Relaxed structures: P63mc AlN(10-10) on P63/m Si3N4(11-20)

5 cells of AlN(10-10) on 2 of Si3N4(11-20), with [1-21-3] along [0001]; the film is strained by +1.8% and −2.7% in the plane and +0.3% along its normal. The learned potential PET-MAD placed the film on the substrate, for up to three pairs of terminations. DFT then relaxed up to 6 Å on each side of the interface, with the rest of the substrate held and the rest of the film rigid, and the same atoms of each slab alone.

The strained slab of P63mc AlN(10-10) alone (70 Al and 70 N atoms), relaxed in r2SCAN+rVV10:
140
Lattice="-5.8054 0 0 -2.9027 -13.1585 0 0 0 30.24" pbc="T T F"
N -4.146 -12.704 6.64
N -2.405 -10.072 6.64
N -6.468 -7.441 6.64
N -4.727 -4.809 6.64
N -2.985 -2.177 6.64
Al -5.619 -11.753 6.837
Al -3.878 -9.121 6.837
Al -2.136 -6.49 6.837
Al -6.2 -3.858 6.837
Al -4.458 -1.226 6.837
Al -2.833 -11.679 7.409
Al -6.897 -9.047 7.409
Al -5.155 -6.416 7.409
Al -3.414 -3.784 7.409
Al -1.672 -1.153 7.409
N -7.055 -12.697 7.485
N -5.313 -10.066 7.485
N -3.572 -7.434 7.485
N -1.83 -4.802 7.485
N -5.894 -2.171 7.485
Al -6.576 -13.013 9.325
N -3.261 -11.398 9.293
Al -4.835 -10.382 9.325
N -7.325 -8.766 9.293
Al -3.093 -7.75 9.325
N -5.583 -6.134 9.293
Al -1.352 -5.118 9.325
N -3.842 -3.502 9.293
Al -5.415 -2.486 9.325
N -2.1 -0.871 9.293
Al -3.691 -13.003 10.166
N -6.167 -11.395 10.174
Al -7.755 -10.371 10.166
N -4.426 -8.763 10.175
Al -6.013 -7.739 10.166
N -2.684 -6.131 10.174
Al -4.272 -5.108 10.166
N -0.943 -3.5 10.174
Al -2.53 -2.476 10.166
N -5.006 -0.868 10.174
N -4.131 -12.714 11.985
Al -5.713 -11.692 11.981
N -2.389 -10.083 11.985
Al -3.972 -9.061 11.981
N -6.453 -7.451 11.985
Al -2.23 -6.429 11.981
N -4.711 -4.819 11.985
Al -6.294 -3.797 11.981
N -2.97 -2.187 11.985
Al -4.552 -1.165 11.981
N -7.033 -12.714 12.868
Al -2.811 -11.693 12.873
N -5.291 -10.082 12.868
Al -6.875 -9.061 12.873
N -3.55 -7.45 12.868
Al -5.133 -6.429 12.873
N -1.808 -4.819 12.868
Al -3.391 -3.798 12.873
N -5.872 -2.187 12.868
Al -1.65 -1.166 12.873
Al -6.584 -13.008 14.674
N -3.26 -11.398 14.678
Al -4.843 -10.376 14.674
N -7.324 -8.767 14.678
Al -3.101 -7.745 14.674
N -5.582 -6.135 14.678
Al -1.359 -5.113 14.674
N -3.841 -3.503 14.678
Al -5.423 -2.481 14.674
N -2.099 -0.872 14.678
Al -3.682 -13.009 15.566
N -6.162 -11.398 15.561
Al -7.745 -10.377 15.566
N -4.421 -8.766 15.561
Al -6.004 -7.745 15.566
N -2.679 -6.135 15.561
Al -4.262 -5.114 15.566
N -0.937 -3.503 15.561
Al -2.52 -2.482 15.566
N -5.001 -0.871 15.561
N -4.131 -12.714 17.371
Al -5.713 -11.692 17.367
N -2.389 -10.083 17.371
Al -3.972 -9.061 17.367
N -6.453 -7.451 17.371
Al -2.23 -6.429 17.367
N -4.711 -4.819 17.371
Al -6.294 -3.797 17.367
N -2.97 -2.187 17.371
Al -4.552 -1.165 17.367
N -7.033 -12.714 18.254
Al -2.811 -11.693 18.259
N -5.291 -10.082 18.254
Al -6.875 -9.061 18.259
N -3.55 -7.45 18.254
Al -5.133 -6.429 18.259
N -1.808 -4.819 18.254
Al -3.391 -3.798 18.259
N -5.872 -2.187 18.254
Al -1.65 -1.166 18.259
Al -6.594 -13.002 20.066
N -3.266 -11.395 20.065
Al -4.853 -10.371 20.066
N -7.33 -8.763 20.065
Al -3.111 -7.739 20.066
N -5.588 -6.132 20.065
Al -1.369 -5.107 20.066
N -3.847 -3.5 20.065
Al -5.433 -2.476 20.066
N -2.105 -0.868 20.065
Al -3.673 -13.014 20.909
N -6.163 -11.399 20.942
Al -7.737 -10.383 20.909
N -4.421 -8.767 20.942
Al -5.995 -7.751 20.909
N -2.679 -6.135 20.942
Al -4.254 -5.119 20.909
N -0.938 -3.504 20.942
Al -2.512 -2.488 20.909
N -5.002 -0.872 20.942
N -4.15 -12.701 22.757
Al -5.734 -11.68 22.823
N -2.409 -10.069 22.757
Al -3.992 -9.048 22.823
N -6.472 -7.437 22.757
Al -2.25 -6.416 22.823
N -4.731 -4.806 22.757
Al -6.314 -3.784 22.823
N -2.989 -2.174 22.757
Al -4.573 -1.153 22.823
Al -2.716 -11.755 23.399
Al -6.78 -9.123 23.399
Al -5.038 -6.492 23.399
Al -3.297 -3.86 23.399
Al -1.555 -1.228 23.399
N -7.047 -12.706 23.596
N -5.305 -10.074 23.596
N -3.563 -7.442 23.596
N -1.822 -4.811 23.596
N -5.885 -2.179 23.596

The interface (70 Al, 150 N and 60 Si atoms), relaxed in r2SCAN+rVV10:
280
Lattice="-5.8054 0 0 -2.9027 -13.1585 0 0 0 51.84" pbc="T T F"
N -6.535 -12.848 6.671
N -3.632 -12.848 6.671
Si -7.985 -11.759 6.663
Si -5.083 -11.759 6.663
Si -3.629 -1.133 7.49
Si -0.726 -1.133 7.49
N -5.081 -1.855 7.875
N -2.178 -1.855 7.875
N -7.985 -10.968 8.17
N -5.082 -10.968 8.17
Si -6.533 -10.404 9.005
Si -3.63 -10.404 9.005
N -6.53 -8.758 9.224
N -3.627 -8.758 9.224
N -5.08 -4.396 9.184
N -2.177 -4.396 9.184
Si -5.08 -2.788 9.498
Si -2.177 -2.788 9.498
N -3.629 -2.091 10.175
N -0.726 -2.091 10.175
N -6.532 -11.27 10.534
N -3.629 -11.27 10.534
Si -5.08 -5.428 10.533
Si -2.177 -5.428 10.533
N -6.532 -6.359 10.645
N -3.63 -6.359 10.645
Si -6.532 -8.078 10.772
Si -3.629 -8.078 10.772
Si -7.983 -11.644 11.391
Si -5.081 -11.644 11.391
N -5.081 -8.53 11.642
N -2.178 -8.53 11.642
Si -3.629 -1.135 11.635
Si -0.726 -1.135 11.635
N -5.08 -0.205 11.616
N -2.178 -0.205 11.616
N -5.08 -4.391 11.979
N -2.177 -4.391 11.979
Si -6.531 -3.918 12.769
Si -3.629 -3.918 12.769
N -7.982 -10.965 12.986
N -5.08 -10.965 12.986
N -3.628 -2.193 12.986
N -0.726 -2.193 12.986
Si -5.08 -9.251 13.201
Si -2.177 -9.251 13.201
N -6.531 -8.752 14.008
N -3.628 -8.752 14.008
N -6.531 -12.958 14.392
N -3.628 -12.958 14.392
Si -7.983 -12.009 14.363
Si -5.08 -12.009 14.363
N -6.531 -4.608 14.357
N -3.628 -4.608 14.357
Si -3.628 -1.522 14.579
Si -0.726 -1.522 14.579
Si -5.08 -5.057 15.192
Si -2.177 -5.057 15.192
Si -6.531 -7.729 15.408
Si -3.628 -7.729 15.408
N -5.08 -6.78 15.379
N -2.177 -6.78 15.379
N -5.08 -1.972 15.415
N -2.177 -1.972 15.415
N -7.982 -10.986 15.762
N -5.08 -10.986 15.762
Si -6.531 -10.487 16.57
Si -3.628 -10.487 16.57
N -6.531 -8.772 16.785
N -3.628 -8.772 16.785
N -5.08 -4.386 16.785
N -2.177 -4.386 16.785
Si -5.08 -2.672 17
Si -2.177 -2.672 17
N -3.628 -2.172 17.807
N -0.726 -2.172 17.807
N -6.531 -11.187 18.155
N -3.628 -11.187 18.155
N -6.531 -6.378 18.191
N -3.628 -6.378 18.191
Si -5.08 -5.43 18.162
Si -2.177 -5.43 18.162
Si -6.531 -8.101 18.377
Si -3.628 -8.101 18.377
Si -7.982 -11.636 18.991
Si -5.08 -11.636 18.991
N -5.08 -8.551 19.213
N -2.177 -8.551 19.213
Si -3.628 -1.149 19.206
Si -0.726 -1.149 19.206
N -5.08 -0.201 19.177
N -2.177 -0.201 19.177
N -5.08 -4.407 19.561
N -2.177 -4.407 19.561
Si -6.531 -3.907 20.368
Si -3.628 -3.907 20.368
N -7.984 -10.988 20.646
N -5.092 -10.987 20.598
N -3.628 -2.187 20.6
N -0.72 -2.193 20.584
Si -5.079 -9.261 20.793
Si -2.18 -9.25 20.794
N -6.534 -8.81 21.593
N -3.628 -8.829 21.619
N -6.53 -4.783 21.773
N -3.654 -12.953 22.029
Si -8.007 -12.045 22.011
Si -5.093 -11.98 22.003
N -6.541 -12.95 22.077
N -3.626 -4.566 22.067
Si -3.627 -1.529 22.192
Si -0.727 -1.511 22.152
Si -5.141 -5.194 22.681
Si -2.109 -5.191 22.688
N -5.071 -6.853 22.864
N -2.194 -6.849 22.862
Si -6.537 -7.782 23.019
Si -3.632 -7.788 23.045
N -2.153 -1.971 22.998
N -5.099 -1.94 23.023
N -5.088 -11 23.452
N -8.072 -11.242 23.749
Si -6.481 -10.262 24.224
N -5.735 -4.498 24.193
N -1.487 -4.5 24.204
Si -3.746 -10.246 24.259
N -6.564 -8.671 24.407
Si -2.045 -2.898 24.439
N -3.631 -8.661 24.463
Si -5.16 -2.908 24.459
N -3.606 -2.684 25.132
N -0.689 -2.38 25.436
Si -7.993 -11.871 25.502
N -6.536 -11.087 25.762
N -2.127 -0.245 25.906
N -3.633 -11.03 26.091
Si -3.447 -1.387 26.247
N -4.947 -0.264 26.36
Si -5.189 -11.799 26.471
Si -0.745 -1.101 26.515
Al -3.057 -10.149 28.047
N -5.615 -11.873 28.17
N -7.368 -9.191 28.214
N -3.329 -6.554 28.233
N -0.986 -1.312 28.224
Al -7.239 -12.863 28.312
Al -4.81 -7.522 28.287
N -5.047 -3.877 28.286
Al -2.713 -2.294 28.312
Al -6.538 -4.851 28.369
N -2.752 -11.799 29.02
Al -6.079 -10.156 29.002
N -4.458 -9.226 28.95
Al -2.001 -7.585 28.95
N -6.218 -6.546 29.016
Al -3.738 -4.962 29.002
Al -4.299 -12.838 29.132
N -2.16 -3.899 29.066
Al -5.478 -2.346 29.147
N -3.953 -1.238 29.243
N -6.471 -10.505 30.845
Al -3.981 -8.883 30.816
N -4.753 -13.118 30.906
Al -8.069 -11.479 30.86
N -2.415 -7.86 30.856
Al -5.747 -6.254 30.867
N -4.172 -5.222 30.884
Al -1.725 -3.623 30.908
N -5.962 -2.589 30.935
Al -3.442 -0.961 30.982
N -3.586 -10.481 31.744
Al -6.917 -8.88 31.737
N -5.318 -7.875 31.73
Al -2.861 -6.267 31.744
N -7.678 -13.086 31.782
Al -5.169 -11.488 31.771
N -1.271 -5.236 31.754
Al -4.617 -3.634 31.767
N -3.037 -2.596 31.782
Al -0.529 -0.975 31.791
Al -7.209 -12.824 33.567
N -5.626 -11.802 33.572
Al -3.145 -10.192 33.567
N -7.368 -9.17 33.572
Al -4.886 -7.561 33.567
N -3.304 -6.539 33.572
Al -6.628 -4.929 33.567
N -5.046 -3.907 33.572
Al -2.564 -2.297 33.567
N -0.982 -1.275 33.572
Al -4.306 -12.823 34.46
N -2.723 -11.802 34.455
Al -6.048 -10.192 34.46
N -4.465 -9.171 34.455
Al -1.984 -7.56 34.46
N -6.206 -6.539 34.455
Al -3.725 -4.928 34.46
N -2.142 -3.907 34.455
Al -5.467 -2.297 34.46
N -3.884 -1.276 34.455
N -4.755 -13.118 36.265
Al -8.079 -11.508 36.26
N -6.497 -10.486 36.265
Al -4.016 -8.876 36.26
N -2.433 -7.854 36.265
Al -5.757 -6.245 36.26
N -4.175 -5.223 36.265
Al -1.693 -3.613 36.26
N -5.917 -2.591 36.265
Al -3.435 -0.981 36.26
N -7.657 -13.118 37.148
N -3.594 -10.486 37.148
N -5.335 -7.855 37.148
N -1.272 -5.223 37.148
N -3.013 -2.591 37.148
Al -5.177 -11.508 37.153
Al -6.918 -8.876 37.153
Al -2.855 -6.244 37.153
Al -4.596 -3.612 37.153
Al -0.532 -0.981 37.153
Al -7.209 -12.824 38.953
N -5.626 -11.802 38.958
Al -3.145 -10.192 38.953
N -7.368 -9.17 38.958
Al -4.886 -7.561 38.953
N -3.304 -6.539 38.958
Al -6.628 -4.929 38.953
N -5.046 -3.907 38.958
Al -2.564 -2.297 38.953
N -0.982 -1.275 38.958
Al -4.306 -12.823 39.846
N -2.723 -11.802 39.84
Al -6.048 -10.192 39.846
N -4.465 -9.171 39.84
Al -1.984 -7.56 39.846
N -6.206 -6.539 39.84
Al -3.725 -4.928 39.846
N -2.142 -3.907 39.84
Al -5.467 -2.297 39.846
N -3.884 -1.276 39.84
N -4.761 -13.121 41.651
Al -8.089 -11.514 41.652
N -6.503 -10.489 41.651
Al -4.026 -8.882 41.652
N -2.439 -7.858 41.651
Al -5.767 -6.25 41.652
N -4.181 -5.226 41.651
Al -1.703 -3.619 41.652
N -5.922 -2.594 41.651
Al -3.445 -0.987 41.652
N -7.658 -13.117 42.529
Al -5.168 -11.502 42.495
N -3.594 -10.486 42.529
Al -6.91 -8.87 42.495
N -5.336 -7.854 42.529
Al -2.846 -6.239 42.495
N -1.272 -5.222 42.529
Al -4.588 -3.607 42.495
N -3.014 -2.591 42.529
Al -0.524 -0.975 42.495
N -5.646 -11.816 44.344
N -7.387 -9.184 44.344
N -3.323 -6.552 44.344
N -5.065 -3.92 44.344
N -1.001 -1.289 44.344
Al -7.229 -12.837 44.41
Al -3.165 -10.205 44.41
Al -4.907 -7.573 44.41
Al -6.648 -4.942 44.41
Al -2.585 -2.31 44.41
Al -4.211 -12.761 44.986
Al -5.953 -10.129 44.986
Al -1.889 -7.498 44.986
Al -3.631 -4.866 44.986
Al -5.372 -2.234 44.986
N -2.736 -11.811 45.182
N -4.478 -9.179 45.182
N -6.22 -6.547 45.182
N -2.156 -3.916 45.182
N -3.898 -1.284 45.182
